Relaxed surfaces of Fe2CoSn3 (Cmmm)

Miller indices refer to the conventional cell with roughly a = 5.2 Å, b = 9.4 Å, c = 4.3 Å. A slab's termination, or an adsorbate's site, needn't be the most stable one. Unless it was free, the lattice is the bulk crystal's, which may come from another functional.

A (001) slab (3 Co, 6 Fe and 9 Sn atoms, net moment 19.9 μB), relaxed in r2SCAN with the first 6 atoms held:
18
Lattice="5.2904 0 0 2.6452 4.5921 0 0 0 25.5471" pbc="T T F"
Co 0 0 11.647
Sn 2.645 0 11.647
Fe 1.323 2.296 11.647
Fe 3.968 2.296 11.647
Sn 5.29 1.538 13.9
Sn 2.645 3.054 13.9
Sn 2.645 0 6.713
Fe 1.323 2.296 7.13
Fe 3.968 2.296 7.13
Co 0 0 7.249
Sn 5.29 1.525 9.361
Sn 2.645 3.068 9.361
Co 0 0 16.132
Sn 2.645 0 16.222
Fe 1.323 2.296 16.156
Fe 3.968 2.296 16.156
Sn 5.29 1.531 18.494
Sn 2.645 3.061 18.494

A (010) slab (6 Co, 12 Fe and 18 Sn atoms, net moment 38.3 μB), relaxed in r2SCAN:
36
Lattice="5.2904 0 0 0 9.0137 0 0 0 28.0563" pbc="T T F"
Sn 2.645 0 7.106
Co 0 0 7.535
Sn 0 2.36 8.438
Sn 0 6.654 8.438
Fe 1.335 0 9.498
Fe 3.955 0 9.498
Fe 1.313 4.507 9.504
Fe 3.977 4.507 9.504
Sn 2.645 2.271 10.08
Sn 2.645 6.743 10.08
Sn 0 0 11.73
Co 2.645 0 11.749
Sn 0 4.507 11.756
Co 2.645 4.507 11.782
Sn 2.645 2.254 13.236
Sn 2.645 6.76 13.236
Fe 1.321 0 14.014
Fe 3.969 0 14.014
Fe 1.324 4.507 14.042
Fe 3.966 4.507 14.042
Sn 0 2.253 14.821
Sn 0 6.76 14.821
Co 0 0 16.274
Sn 2.645 0 16.3
Co 0 4.507 16.308
Sn 2.645 4.507 16.326
Sn 0 2.236 17.977
Sn 0 6.778 17.977
Fe 1.332 0 18.552
Fe 3.958 0 18.552
Fe 1.31 4.507 18.558
Fe 3.98 4.507 18.558
Sn 2.645 2.147 19.619
Sn 2.645 6.867 19.619
Co 2.645 4.507 20.521
Sn 0 4.507 20.95

A (041) slab (6 Co, 12 Fe and 18 Sn atoms, net moment 40.7 μB), relaxed in r2SCAN:
36
Lattice="5.2904 0 0 2.6452 10.116 0 0 0 25.204" pbc="T T F"
Sn 5.292 1.503 7.091
Sn 2.646 4.123 7.332
Sn 5.292 6.856 7.608
Fe 3.898 9.317 7.642
Fe 6.684 9.317 7.643
Co 5.291 4.149 7.657
Sn 2.645 7.488 9.102
Sn 2.645 0.303 9.532
Fe 3.962 5.177 9.499
Fe 6.619 5.177 9.499
Co 5.29 0.144 9.627
Sn 5.292 2.809 9.881
Sn 2.645 3.554 11.229
Sn 5.291 6.267 11.499
Co 2.645 6.241 11.556
Fe 1.322 1.215 11.651
Fe 3.968 1.216 11.651
Sn 2.645 8.941 11.892
Sn 5.291 9.667 13.312
Co 2.645 2.251 13.648
Fe 3.969 7.277 13.553
Fe 6.612 7.276 13.553
Sn 5.29 2.224 13.705
Sn 2.645 4.937 13.975
Sn 5.289 5.683 15.323
Co 5.291 8.348 15.577
Fe 1.328 3.314 15.705
Fe 3.962 3.314 15.705
Sn 2.645 8.189 15.672
Sn 2.645 1.003 16.102
Co 5.289 4.342 17.547
Sn 5.289 1.636 17.596
Fe 4.038 9.291 17.562
Fe 6.542 9.291 17.561
Sn 2.644 4.368 17.872
Sn 5.289 6.988 18.113
